Relaxed crystal structures

BeH2 (I-42d), relaxed in HSE06:
{"group": "I-42d", "cell": {"a": 4.003, "c": 6.054}, "sites": [["Be", "4a", 0, 0, 0], ["H", "8d", 0.1685, 0.25, 0.125]]}

WN2 (Fd-3m), relaxed in HSE06:
{"group": "Fd-3m", "origin": 2, "cell": {"a": 8.479}, "sites": [["W", "8a", 0.125, 0.125, 0.125], ["N", "16c", 0, 0, 0]]}

BeH2 (Ibam), relaxed in HSE06:
{"group": "Ibam", "cell": {"a": 8.926, "b": 4.119, "c": 7.618}, "sites": [["Be", "4a", 0, 0, 0.25], ["Be", "8j", 0.168, 0.1192, 0], ["H", "16k", 0.0884, 0.225, 0.1519], ["H", "8j", 0.3113, 0.2747, 0]]}

BeH2 (P41212), relaxed in HSE06:
{"group": "P4_12_12", "cell": {"a": 4.119, "c": 5.501}, "sites": [["Be", "4a", 0.3101, 0.3101, 0], ["H", "8b", 0.2263, 0.1531, 0.2206]]}
